Relaxed crystal structures

ScAlO3 (Pnma), relaxed in PBE0:
{"group": "Pnma", "cell": {"a": 5.212, "b": 7.207, "c": 4.923}, "sites": [["Sc", "4c", 0.0692, 0.25, 0.4781], ["Al", "4a", 0, 0, 0], ["O", "4c", 0.4545, 0.25, 0.6213], ["O", "8d", 0.1949, 0.5622, 0.6919]]}

LuGaO3 (Pnma), relaxed in r2SCAN:
{"group": "Pnma", "cell": {"a": 5.498, "b": 7.494, "c": 5.176}, "sites": [["Lu", "4c", 0.0712, 0.25, 0.4793], ["Ga", "4a", 0, 0, 0], ["O", "4c", 0.4581, 0.25, 0.6173], ["O", "8d", 0.1938, 0.5594, 0.6911]]}

YInO3 (Pnma), relaxed in r2SCAN:
{"group": "Pnma", "cell": {"a": 5.808, "b": 8.118, "c": 5.484}, "sites": [["Y", "4c", 0.0649, 0.25, 0.4769], ["In", "4a", 0, 0, 0], ["O", "4c", 0.4309, 0.25, 0.6431], ["O", "8d", 0.1914, 0.5745, 0.6874]]}
